Relaxed structures from a DFT study of an ordered monolayer of the carboxylic acid C13H10O2 (R-COOH → RCOO* + H*, R = biphenyl-4-yl, H* on a surface anion) on bare α-Al2O3(0001)

They can include metastable forms, forms that only their symmetry keeps from distorting, and reference structures, such as a clean host or a free molecule. Many lattices were held, and may come from another functional. Learned potentials proposed many of the starting structures, and made any amorphous part.

A free molecule (13 C, 10 H and 2 O atoms), relaxed in rev-vdW-DF2:
25
pbc="F F F"
O 0.928 -0.33 -4.921
C -0.233 0.047 -4.3
O -1.23 0.36 -4.934
C -0.132 0.027 -2.823
C 1.046 -0.337 -2.154
C 1.088 -0.34 -0.765
C -0.041 0.016 -0.004
C -1.216 0.379 -0.688
C -1.263 0.385 -2.075
C 0.007 0.009 1.473
C -1.103 -0.41 2.227
C -1.058 -0.421 3.62
C 0.096 -0.009 4.288
C 1.206 0.413 3.552
C 1.163 0.419 2.159
H 0.743 -0.279 -5.883
H 1.926 -0.626 -2.73
H 2.002 -0.651 -0.255
H -2.095 0.685 -0.117
H -2.17 0.676 -2.607
H -2.002 -0.758 1.712
H -1.926 -0.761 4.187
H 0.132 -0.015 5.379
H 2.109 0.747 4.067
H 2.026 0.774 1.593

A free molecule (13 C, 10 H and 2 O atoms), relaxed in rev-vdW-DF2:
25
pbc="F F F"
O 1.002 0 -4.937
C -0.222 0 -4.32
O -1.265 0.001 -4.959
C -0.124 0 -2.844
C 1.103 0.002 -2.166
C 1.136 0.003 -0.777
C -0.043 0 -0.006
C -1.266 -0.002 -0.71
C -1.309 -0.002 -2.096
C -0.001 -0.001 1.48
C -1.181 0 2.249
C -1.143 0 3.642
C 0.079 -0.001 4.315
C 1.261 -0.001 3.574
C 1.22 -0.001 2.182
H 0.815 0.002 -5.9
H 2.033 0.004 -2.734
H 2.111 0.005 -0.291
H -2.212 -0.005 -0.17
H -2.262 -0.004 -2.627
H -2.156 0.001 1.763
H -2.079 0 4.204
H 0.109 0 5.406
H 2.227 0 4.083
H 2.166 -0.001 1.641

A slab (16 Al, 26 C, 20 H and 28 O atoms), relaxed in rev-vdW-DF2 with the first 10 atoms held:
90
Lattice="2.6948 7.7793 0 -4.4914 1.5559 0 0 0 36" pbc="T T F"
Al -4.49 1.556 1
Al -0.897 4.668 1
O -1.574 0.59 1.137
O -3.192 2.625 1.137
O -0.621 3.009 1.137
O -2.472 5.258 1.137
O 0.401 5.737 1.137
O -1.519 7.677 1.137
Al -3.592 4.149 2.002
Al 0.001 7.261 2.002
Al -1.796 2.073 2.3
Al -2.694 6.743 2.303
O -0.216 1.624 3.294
O -2.191 3.664 3.305
O 0.612 4.042 3.293
O -1.111 6.287 3.299
O 1.398 6.782 3.302
O -0.281 8.716 3.299
Al 0.002 0.005 4.185
Al -0.897 4.667 4.18
Al 0.895 2.596 4.632
Al 0.01 7.254 4.645
O -1.382 0.501 5.509
O -3.41 2.529 5.516
O -0.603 3.208 5.537
O -2.303 5.158 5.496
O 0.231 5.594 5.508
O -1.524 7.891 5.479
Al -1.848 2.076 6.455
Al -2.658 6.767 6.475
Al -0.916 4.666 6.756
Al -1.808 9.284 6.791
O -2.957 1.117 7.641
O -1.997 3.531 7.612
O -1.301 6.184 7.621
O 1.5 6.671 7.657
O -0.362 1.521 7.792
O 0.611 4.197 7.836
Al -0.068 7.264 8.234
Al -3.434 4.07 8.338
H -0.802 1.375 8.725
H 0.567 4.732 8.734
O -0.316 7.271 10.022
O -3.356 3.88 10.1
O 0.36 5.127 10.221
O -0.886 1.344 10.312
C -0.051 6.209 10.718
C 0.169 1.798 10.815
H -1.365 8.164 12.106
H -2.066 4.043 12.204
C -0.214 6.341 12.19
C 0.38 1.797 12.282
H 0.9 4.55 12.592
H -1.61 1.096 12.675
C -0.884 7.431 12.758
C -2.904 3.777 12.853
C 0.381 5.4 13.035
C -0.676 1.434 13.123
C -0.917 7.591 14.14
C -2.785 3.881 14.234
C 0.361 5.572 14.414
C -0.553 1.546 14.502
H -1.441 8.461 14.538
H -1.832 4.23 14.634
H 0.879 4.833 15.028
C -0.268 6.686 15.005
H -1.418 1.285 15.115
C 0.633 2.022 15.096
C -0.213 6.913 16.473
H -1.38 8.749 16.463
C 0.729 2.233 16.565
H -1.71 4.512 16.553
H 0.979 5.148 16.929
H -1.297 1.576 17.022
C -0.823 8.034 17.07
C -2.589 4.293 17.159
C 0.479 6.031 17.326
C -0.358 1.965 17.418
C -0.741 8.262 18.442
C -2.51 4.52 18.532
C 0.559 6.257 18.699
C -0.279 2.19 18.791
H -3.921 1.365 18.862
H -1.582 4.914 18.95
H 1.115 5.551 19.319
C -0.051 7.375 19.268
H -1.151 1.978 19.413
C 0.892 2.692 19.359
H 0.014 7.556 20.344
H 0.954 2.873 20.435

A slab (16 Al, 26 C, 20 H and 28 O atoms), relaxed in rev-vdW-DF2 with the first 10 atoms held:
90
Lattice="2.6948 7.7793 0 -4.4914 1.5559 0 0 0 36" pbc="T T F"
Al -4.49 1.556 1
Al -0.897 4.668 1
O -1.574 0.59 1.137
O -3.192 2.625 1.137
O -0.621 3.009 1.137
O -2.472 5.258 1.137
O 0.401 5.737 1.137
O -1.519 7.677 1.137
Al -3.592 4.149 2.002
Al 0.001 7.261 2.002
Al -1.796 2.075 2.3
Al -2.693 6.74 2.305
O -0.219 1.628 3.289
O -2.19 3.667 3.308
O 0.613 4.044 3.299
O -1.109 6.284 3.303
O 1.398 6.777 3.301
O -0.28 8.714 3.29
Al -4.488 1.561 4.171
Al -0.897 4.668 4.198
Al 0.896 2.603 4.636
Al 0.014 7.244 4.645
O -1.381 0.501 5.493
O -3.416 2.522 5.486
O -0.604 3.215 5.542
O -2.3 5.158 5.508
O 0.23 5.588 5.529
O -1.518 7.885 5.472
Al -1.858 2.09 6.408
Al -2.647 6.761 6.467
Al -0.928 4.643 6.808
Al -1.796 9.291 6.77
O -2.938 1.111 7.613
O -2.069 3.507 7.594
O 1.521 6.668 7.632
O -1.297 6.185 7.65
O -0.338 1.544 7.758
O 0.596 4.179 7.914
Al -0.044 7.261 8.211
H -0.962 1.417 8.508
Al -3.398 4.069 8.546
H 0.672 4.78 8.735
O 0.036 7.496 10.001
O -2.256 4.508 10.111
O 0.271 2.022 10.233
O 0.737 5.376 10.324
C 0.46 6.517 10.755
C -3.163 4.007 10.857
H -0.534 8.672 12.12
C 0.587 6.83 12.207
C -3.034 3.952 12.318
H -0.984 4.607 12.279
H 1.75 5.071 12.605
H -0.554 1.695 12.666
C 0.002 7.973 12.767
C -1.836 4.361 12.916
C 1.276 5.948 13.045
C 0.375 2.035 13.129
C 0.08 8.2 14.138
C -1.748 4.473 14.297
C 1.365 6.186 14.41
H -3.103 1.313 14.533
C 0.47 2.155 14.512
H -0.801 4.812 14.718
H -2.563 7.032 15.018
C 0.754 7.311 15
H -0.407 1.899 15.108
C -2.847 4.186 15.131
H -3.052 1.595 16.458
C 0.818 7.544 16.467
C -2.773 4.403 16.6
H -0.725 5.147 16.615
H -2.488 7.33 16.924
H -0.307 2.177 17.031
C -2.497 0.878 17.065
C -1.61 4.916 17.21
C 1.5 6.656 17.322
C 0.623 2.573 17.44
C -2.434 1.096 18.441
C -1.547 5.138 18.583
C 1.56 6.87 18.697
C 0.686 2.794 18.814
H -2.926 1.973 18.861
H -0.625 5.536 19.012
H 2.107 6.159 19.32
C 0.942 7.982 19.268
H -0.191 2.574 19.426
C -2.644 4.855 19.397
H 0.992 8.154 20.347
H -2.594 5.029 20.476

A slab (16 Al, 26 C, 20 H and 28 O atoms), relaxed in rev-vdW-DF2 with the first 10 atoms held:
90
Lattice="2.6948 7.7793 0 -4.4914 1.5559 0 0 0 36" pbc="T T F"
Al -4.49 1.556 1
Al -0.897 4.668 1
O -1.574 0.59 1.137
O -3.192 2.625 1.137
O -0.621 3.009 1.137
O -2.472 5.258 1.137
O 0.401 5.737 1.137
O -1.519 7.677 1.137
Al -3.592 4.149 2.002
Al 0.001 7.261 2.002
Al -1.796 2.075 2.304
Al 1.797 5.188 2.302
O -0.217 1.612 3.306
O -2.196 3.665 3.287
O 0.616 4.043 3.283
O -1.118 6.302 3.295
O 1.404 6.788 3.3
O -0.28 8.712 3.315
Al -0.887 4.671 4.176
Al 2.693 7.775 4.193
Al -3.588 4.139 4.628
Al -0.011 7.271 4.652
O -3.368 2.498 5.523
O -0.631 3.22 5.461
O -2.27 5.141 5.456
O 0.226 5.65 5.469
O -1.538 7.919 5.551
O 1.289 8.26 5.56
Al -1.745 2.115 6.449
Al -2.702 6.695 6.406
Al -0.017 0.041 6.799
Al -0.929 4.687 6.788
O 0.633 4.251 7.509
O -1.307 6.24 7.627
O -0.373 1.564 7.688
O -2.087 3.541 7.687
O 1.524 6.694 7.828
O -0.301 8.793 7.799
Al 0.871 2.699 8.211
H -2.676 1.635 8.492
H 2.058 6.304 8.565
Al -0.116 6.973 8.684
O 0.126 5.394 9.877
O 0.747 3.187 9.986
O -1.412 7.633 10.113
O 0.73 8.064 10.138
C 0.398 4.33 10.497
C -0.409 8.171 10.72
H -1.19 1.74 12.044
C 0.33 4.376 11.989
H -0.925 6.116 11.972
C -0.516 8.763 12.063
H -2.992 4.152 12.349
H 1.933 6.59 12.365
C -2.087 1.583 12.648
C -0.356 5.432 12.6
C 0.98 3.443 12.805
C -1.673 8.583 12.831
C -2.101 1.92 13.995
C -0.338 5.594 13.977
C 1.007 3.616 14.188
C -1.671 8.905 14.183
H -1.197 2.363 14.414
H -0.891 6.435 14.395
C -3.22 1.655 14.811
H -2.93 4.445 14.784
C 0.37 4.71 14.811
H 1.909 7.163 14.753
C -3.174 1.894 16.278
H -1.116 2.604 16.323
C 0.439 4.939 16.278
H -0.71 6.792 16.269
H -2.884 4.718 16.732
H 1.978 7.453 16.683
C -2.011 2.381 16.906
C -0.165 6.065 16.874
C -4.278 1.612 17.105
C 1.117 4.05 17.132
C -0.094 6.288 18.247
C -1.955 2.581 18.283
C -4.222 1.807 18.484
C 1.191 4.273 18.506
H -1.033 2.961 18.726
H -0.576 7.173 18.665
C -3.06 2.293 19.084
H -2.754 5.118 19.128
C 0.585 5.392 19.075
H 2.083 7.805 19.086
H -3.018 2.448 20.166
H 0.645 5.568 20.152

A slab (24 Al, 26 C, 20 H and 40 O atoms), relaxed in rev-vdW-DF2 with the first 15 atoms held:
110
Lattice="1.7966 12.4468 0 -4.4914 1.5559 0 0 0 36" pbc="T T F"
Al -4.49 1.556 1
Al -0.897 4.668 1
Al -1.796 9.335 1
O -1.574 0.59 1.137
O -3.192 2.625 1.137
O -0.621 3.009 1.137
O -2.472 5.258 1.137
O 0.401 5.737 1.137
O -1.519 7.677 1.137
O 1.121 8.369 1.137
O -0.498 10.404 1.137
O -2.417 12.344 1.137
Al -3.592 4.149 2.002
Al 0.001 7.261 2.002
Al -0.897 11.929 2.002
Al -1.795 2.07 2.317
Al -2.694 6.74 2.293
Al 0.898 9.86 2.297
O -0.21 1.62 3.321
O -2.196 3.668 3.321
O -3.865 5.605 3.318
O -1.116 6.276 3.285
O -3.099 8.326 3.279
O -0.295 8.711 3.268
O -2.017 10.972 3.286
O 0.509 11.456 3.305
O -1.178 13.382 3.311
Al -1.809 9.349 4.145
Al -0.897 4.665 4.204
Al -2.686 13.998 4.219
Al -0.01 7.278 4.596
Al -3.581 4.132 4.664
Al -0.894 11.927 4.651
O -1.539 7.846 5.443
O -3.184 9.792 5.434
O -0.659 10.264 5.443
O -1.403 0.491 5.543
O -0.602 3.244 5.507
O -2.261 5.18 5.549
O 0.143 5.669 5.522
O -2.407 12.572 5.548
O -3.357 2.492 5.56
Al -2.796 6.779 6.313
Al -1.734 2.111 6.483
Al 0.899 9.828 6.461
Al -1.747 9.267 6.699
Al 1.738 12.421 6.85
Al -0.865 4.68 6.892
O -2.223 10.777 7.524
O -3.752 5.78 7.621
O -2.817 8.116 7.606
O -0.255 8.871 7.601
O -0.38 1.535 7.683
O -2.028 3.555 7.674
O 0.613 11.307 7.72
O -1.22 13.445 7.911
Al -3.593 4.149 8.229
O -0.954 6.216 8.174
Al -0.98 11.651 8.31
Al 0.411 7.476 8.352
H -1.832 6.521 8.501
H -2.917 1.542 8.771
O 1.159 8.133 9.924
O -3.392 4.234 10.03
O -1.587 11.187 10.002
O -2.723 2.087 10.273
C -2.673 10.658 10.458
C -2.783 3.275 10.673
C 1.316 9.648 11.741
H -1.815 12.884 11.704
C -2.11 3.668 11.94
H -2.838 5.696 11.909
H -0.174 8.107 12.03
H -1.22 1.727 12.206
C -2.622 12.39 12.251
C -2.208 4.976 12.436
C 0.269 9.02 12.437
C -1.317 2.735 12.621
C 1.378 11.38 13.43
C -1.526 5.341 13.593
C -0.201 9.56 13.63
C -0.622 3.108 13.765
H -2.666 13.852 13.825
H -1.652 6.35 13.993
C 0.344 10.751 14.148
H 0.048 2.39 14.245
H -1.032 9.08 14.156
C -0.708 4.419 14.273
H -1.933 0.921 14.661
H 0.283 6.892 14.832
C -0.157 11.339 15.408
C 0.085 4.823 15.453
C -0.34 12.728 15.522
C 0.528 6.151 15.597
H 0.105 2.858 16.368
C 0.456 3.892 16.44
H -0.298 9.451 16.456
C -0.461 10.531 16.516
C -3.181 8.088 16.686
C -0.824 13.293 16.701
H -2.773 1.928 16.759
H -2.847 9.125 16.77
C -3.239 5.825 17.52
C -2.807 7.147 17.648
C -0.94 11.097 17.698
C -1.128 12.478 17.795
H -2.956 5.082 18.27
H -2.177 7.44 18.492
H -1.161 10.455 18.555
H -1.516 12.917 18.717

A slab (24 Al, 26 C, 20 H and 40 O atoms), relaxed in rev-vdW-DF2 with the first 15 atoms held:
110
Lattice="2.6948 7.7793 0 -5.3896 6.2234 0 0 0 36" pbc="T T F"
Al -0.897 4.668 1
Al -5.389 6.224 1
Al -1.796 9.335 1
O -0.621 3.009 1.137
O -2.472 5.258 1.137
O 0.401 5.737 1.137
O -4.091 7.293 1.137
O -1.519 7.677 1.137
O 1.121 8.369 1.137
O -3.37 9.925 1.137
O -0.498 10.404 1.137
O -2.417 12.344 1.137
Al 0.899 2.594 2.002
Al -3.592 4.149 2.002
Al 0.001 7.261 2.002
Al -1.793 2.082 2.304
Al -2.698 6.742 2.301
Al -3.593 11.405 2.305
O -0.233 1.597 3.326
O -2.203 3.663 3.285
O 0.602 4.058 3.308
O -3.865 5.596 3.288
O -1.109 6.289 3.295
O 1.405 6.806 3.307
O -3.08 8.325 3.313
O -0.29 8.711 3.308
O -2.018 10.967 3.292
Al -0.939 4.655 4.213
Al -5.33 6.192 4.208
Al -1.8 9.37 4.2
Al -0.008 7.269 4.511
Al 0.877 2.581 4.663
Al -0.899 11.921 4.683
O -3.169 9.806 5.447
O -0.656 3.234 5.468
O -2.299 5.166 5.494
O -4.321 7.164 5.513
O -0.685 10.271 5.505
O -2.457 12.573 5.505
O 0.226 5.755 5.562
O -1.431 7.841 5.632
O 1.147 8.192 5.732
Al -3.569 11.354 6.465
Al -1.779 2.155 6.574
Al -2.76 6.713 6.643
Al -1.883 9.377 6.827
Al -0.951 4.654 6.854
Al -5.361 6.267 6.897
Al -0.071 7.259 7.069
O 0.632 4.219 7.514
O -3.003 8.257 7.65
O -2.19 10.924 7.634
O -0.382 1.588 7.701
O -2.087 3.569 7.679
O -3.899 5.754 7.739
O -1.304 6.206 7.669
O -0.321 8.907 7.746
O 1.491 6.664 7.758
Al 0.886 2.677 8.3
Al -0.911 11.917 8.324
H 1.465 6.17 8.661
H -0.365 9.162 8.783
O 0.868 3.13 10.026
O 1.197 5.393 10.07
O -0.948 11.714 10.098
O -0.641 9.466 10.169
C 0.768 4.33 10.566
C -0.99 10.554 10.7
H -0.262 2.222 11.946
C 0.083 4.349 11.892
H 0.255 6.484 12.091
C -1.509 10.567 12.089
H -4.204 4.938 12.242
H -1.67 8.42 12.193
C -0.389 3.166 12.48
C -0.113 5.567 12.558
C -1.821 9.36 12.73
C -1.747 11.78 12.751
C -1.029 3.2 13.714
C -0.756 5.597 13.791
C -2.355 9.373 14.014
C -2.267 11.783 14.039
H -1.428 2.275 14.138
H -0.875 6.553 14.309
C -1.218 4.414 14.399
H -2.646 8.429 14.481
H -2.412 12.735 14.555
C -2.58 10.581 14.7
H -2.834 6.362 15.403
C -1.892 4.44 15.714
H 1.212 6.245 15.848
C -2.689 5.532 16.099
C -3.133 10.587 16.071
H -1.115 2.526 16.358
C 1.458 5.427 16.529
C -1.763 3.368 16.614
H -2.22 8.708 16.647
C -2.869 9.53 16.961
C -3.346 5.548 17.329
H -3.981 6.398 17.592
C -2.42 3.382 17.844
C 0.938 5.432 17.821
H 0.294 6.255 18.142
C -3.218 4.468 18.207
C -3.384 9.537 18.257
H 0.389 10.315 18.526
C 1.209 4.375 18.693
H -3.152 8.709 18.933
H -3.751 4.467 19.16
H 0.794 4.375 19.703

A slab (24 Al, 26 C, 20 H and 40 O atoms), relaxed in rev-vdW-DF2 with the first 15 atoms held:
110
Lattice="1.7966 12.4468 0 -4.4914 1.5559 0 0 0 36" pbc="T T F"
Al -4.49 1.556 1
Al -0.897 4.668 1
Al -1.796 9.335 1
O -1.574 0.59 1.137
O -3.192 2.625 1.137
O -0.621 3.009 1.137
O -2.472 5.258 1.137
O 0.401 5.737 1.137
O -1.519 7.677 1.137
O 1.121 8.369 1.137
O -0.498 10.404 1.137
O -2.417 12.344 1.137
Al -3.592 4.149 2.002
Al 0.001 7.261 2.002
Al -0.897 11.929 2.002
Al -1.795 2.07 2.295
Al -2.688 6.751 2.308
Al 0.896 9.848 2.307
O -0.199 1.61 3.286
O -2.157 3.662 3.322
O -3.872 5.587 3.299
O -1.129 6.276 3.308
O -3.103 8.344 3.298
O -0.291 8.719 3.302
O -2.011 10.966 3.295
O 0.494 11.449 3.295
O -1.181 13.4 3.316
Al -0.862 4.687 4.239
Al -1.81 9.341 4.202
Al 1.772 12.43 4.192
Al -3.568 4.135 4.52
Al -0.9 11.928 4.649
Al -0.003 7.28 4.671
O -1.362 0.487 5.489
O 0.202 5.622 5.493
O -1.543 7.904 5.486
O -3.176 9.868 5.515
O -0.708 10.321 5.537
O -2.425 12.541 5.502
O -3.368 2.579 5.57
O -0.499 3.132 5.584
O -2.337 5.08 5.576
Al -1.793 2.038 6.519
Al 0.84 9.852 6.513
Al -2.688 6.828 6.595
Al -1.777 9.322 6.809
Al -2.664 13.903 6.795
Al -0.855 4.727 6.91
Al -3.516 4.196 7.166
O -2.92 1.065 7.618
O -1.991 3.524 7.629
O -0.321 1.508 7.686
O -3.823 5.813 7.676
O -1.278 6.267 7.654
O -2.963 8.308 7.655
O -0.251 8.897 7.667
O 0.679 11.323 7.671
O -2.127 10.872 7.88
Al -0.024 7.273 8.297
Al -0.772 11.985 8.355
H -0.558 1.439 8.741
H -2.519 10.523 8.783
O -0.691 1.26 10.109
O 0.118 7.063 10.072
O -0.576 12.182 10.126
O -2.564 9.953 10.237
C -3.249 8.975 10.635
C 0.372 12.872 10.7
H 0.168 5.087 11.489
C -2.783 8.128 11.761
H -3.797 2.764 12.122
C -3.437 6.924 12.061
C 0.618 12.591 12.134
H -1.083 9.377 12.185
H -1.209 11.489 12.43
C -1.63 8.481 12.477
C 0.014 0.596 12.719
C -0.264 11.799 12.883
C -2.948 6.098 13.068
H -3.473 5.168 13.298
C -1.164 7.668 13.503
H -1.773 3.75 13.828
C -1.815 6.46 13.819
C -4.145 1.756 14.007
H -0.24 7.934 14.024
C 0.07 11.414 14.178
H -3.181 2.049 14.428
C -1.355 4.176 14.744
C 1.297 11.802 14.75
H -0.63 10.805 14.757
C -1.294 5.574 14.881
H -0.873 2.248 15.583
C -0.833 3.332 15.724
H 0.809 9.352 15.81
C -0.694 6.099 16.039
C -2.746 12.843 16.06
H -0.659 7.183 16.18
C 1.427 9.977 16.46
H -3.463 2.192 16.618
C -0.233 3.87 16.866
C -1.919 13.612 16.898
C -0.167 5.257 17.018
H 0.192 3.21 17.627
C -2.554 11.003 17.644
H 0.298 5.687 17.909
H -2.793 9.973 17.923
C -1.41 13.082 18.082
C -1.719 11.773 18.458
H -2.556 1.247 18.713
H -1.302 11.35 19.375

A slab (16 Al, 13 C, 10 H and 26 O atoms), relaxed in rev-vdW-DF2 with the first 10 atoms held:
65
Lattice="2.6948 7.7793 0 -4.4914 1.5559 0 0 0 36" pbc="T T F"
Al -4.49 1.556 1
Al -0.897 4.668 1
O -1.574 0.59 1.137
O -3.192 2.625 1.137
O -0.621 3.009 1.137
O -2.472 5.258 1.137
O 0.401 5.737 1.137
O -1.519 7.677 1.137
Al -3.592 4.149 2.002
Al 0.001 7.261 2.002
Al -1.794 2.07 2.303
Al 1.797 5.19 2.302
O -0.211 1.608 3.304
O -2.197 3.656 3.29
O 0.609 4.042 3.275
O -1.116 6.301 3.286
O 1.402 6.793 3.309
O -0.272 8.721 3.33
Al -0.901 4.678 4.152
Al 2.691 7.774 4.227
Al -3.591 4.155 4.617
Al 0.007 7.26 4.656
O -2.272 5.128 5.448
O 0.257 5.607 5.448
O -0.626 3.176 5.464
O -1.507 7.915 5.525
O -1.367 0.503 5.579
O -3.433 2.537 5.569
Al -1.869 2.093 6.36
Al -2.669 6.744 6.476
Al -0.84 4.619 6.703
Al -1.739 9.304 6.933
O -1.278 6.147 7.521
O -1.917 3.456 7.618
O 0.653 4.238 7.604
O -2.845 1.038 7.744
O 1.584 6.683 7.756
O -0.049 1.554 8.15
Al -0.045 7.11 8.248
Al -3.195 4.383 8.329
H -0.926 1.755 8.545
O -2.309 5.066 9.804
O -0.464 6.408 9.996
C -1.139 5.337 10.254
H -1.881 2.779 10.439
C -1.044 3.009 11.102
C -0.549 4.321 11.164
H -0.903 0.995 11.801
C -0.487 2.001 11.875
C 0.504 4.601 12.046
H 0.925 5.61 12.071
H -1.243 8.93 12.224
C 0.554 2.27 12.781
C 1.028 3.597 12.856
C -3.469 1.392 13.182
H -2.63 5.393 13.522
C -3.369 2.734 13.601
H -0.311 7.107 13.585
C -0.232 8.138 13.942
C -2.702 2.995 14.811
C 0.438 8.417 15.136
H -2.629 4.021 15.178
C -2.148 1.962 15.565
H 0.883 7.609 15.721
H -1.629 2.192 16.499

A slab (16 Al, 13 C, 10 H and 26 O atoms), relaxed in rev-vdW-DF2 with the first 10 atoms held:
65
Lattice="2.6948 7.7793 0 -4.4914 1.5559 0 0 0 36" pbc="T T F"
Al -4.49 1.556 1
Al -0.897 4.668 1
O -1.574 0.59 1.137
O -3.192 2.625 1.137
O -0.621 3.009 1.137
O -2.472 5.258 1.137
O 0.401 5.737 1.137
O -1.519 7.677 1.137
Al -3.592 4.149 2.002
Al 0.001 7.261 2.002
Al -1.796 2.075 2.304
Al -2.694 6.741 2.302
O -0.221 1.622 3.303
O -2.196 3.669 3.299
O 0.612 4.047 3.297
O -1.112 6.287 3.298
O 1.405 6.78 3.306
O -0.284 8.709 3.294
Al -4.481 1.561 4.2
Al -0.9 4.663 4.183
Al 0.888 2.584 4.643
Al 0.009 7.263 4.613
O -3.378 2.507 5.497
O -0.621 3.234 5.52
O -2.308 5.169 5.496
O 0.211 5.629 5.524
O -1.504 7.88 5.512
O 1.29 8.261 5.523
Al -2.68 6.753 6.449
Al -1.8 2.088 6.539
Al -0.009 0.026 6.804
Al -0.963 4.647 6.77
O -2.993 1.152 7.709
O -0.403 1.537 7.683
O -2.067 3.565 7.652
O 0.598 4.208 7.736
O -1.316 6.173 7.683
O 1.553 6.641 7.656
Al -0.019 7.267 7.86
Al -3.593 4.036 8.307
H 0.636 4.709 8.651
O -3.451 4.334 10.077
O 0.763 5.021 10.144
C 1.167 3.948 10.661
H -2.123 3.418 11.919
C -2.623 5.515 11.967
H 1.539 6.065 12.266
C -2.03 4.352 12.478
C -2.479 6.722 12.666
C -1.288 4.404 13.653
C -1.747 6.765 13.845
H -0.778 3.502 14
C -1.123 5.612 14.357
H -1.671 7.707 14.391
H 0.309 7.74 15.268
C -0.274 5.675 15.566
C 0.414 6.856 15.902
H -0.63 3.627 16.169
C -0.087 4.55 16.387
C 1.268 6.902 17.002
H 1.806 7.826 17.231
C 0.772 4.594 17.485
C 1.46 5.769 17.795
H 0.908 3.703 18.102
H -2.345 7.353 18.644

A slab (16 Al, 13 C, 10 H and 26 O atoms), relaxed in rev-vdW-DF2 with the first 10 atoms held:
65
Lattice="2.6948 7.7793 0 -4.4914 1.5559 0 0 0 36" pbc="T T F"
Al -4.49 1.556 1
Al -0.897 4.668 1
O -1.574 0.59 1.137
O -3.192 2.625 1.137
O -0.621 3.009 1.137
O -2.472 5.258 1.137
O 0.401 5.737 1.137
O -1.519 7.677 1.137
Al -3.592 4.149 2.002
Al 0.001 7.261 2.002
Al -1.796 2.079 2.302
Al -2.692 6.738 2.302
O -0.217 1.633 3.287
O -2.191 3.682 3.309
O 0.627 4.055 3.333
O -1.111 6.276 3.303
O 1.396 6.767 3.289
O -0.289 8.709 3.276
Al -0.005 0.009 4.155
Al -0.902 4.662 4.23
Al 0.002 7.27 4.615
Al -3.586 4.145 4.656
O -3.327 2.491 5.449
O 1.328 8.23 5.444
O -0.609 3.249 5.522
O -1.525 7.84 5.466
O -2.264 5.172 5.584
O 0.15 5.661 5.57
Al 1.706 5.209 6.35
Al -1.756 2.065 6.46
Al -1.711 9.271 6.716
Al -0.85 4.656 6.948
O -0.368 1.468 7.507
O -2.901 1.108 7.599
O 1.71 6.554 7.642
O 0.749 4.163 7.704
O -2.002 3.569 7.775
Al 0.853 2.465 8.215
O -0.904 6.23 8.244
Al 0.451 7.5 8.373
H -1.787 6.571 8.522
O 0.168 2.055 9.918
O 1.217 8.232 9.914
C -0.957 1.569 10.306
H -0.518 4.124 10.953
C -1.678 2.349 11.338
C -1.326 3.69 11.546
H -0.33 8.541 11.913
C -2.724 1.797 12.093
C -1.998 4.456 12.488
H -1.68 5.488 12.641
C -3.382 2.565 13.048
C -3.032 3.914 13.272
H 1.294 5.086 13.38
H -4.211 2.119 13.602
C 0.78 4.592 14.208
C 0.763 3.187 14.283
H 0.121 6.465 15.045
C 0.106 5.376 15.142
C 0.049 2.602 15.344
H 0.042 1.516 15.458
C -0.614 4.777 16.177
C -0.635 3.384 16.273
H -1.164 5.388 16.895
H -1.188 2.901 17.081
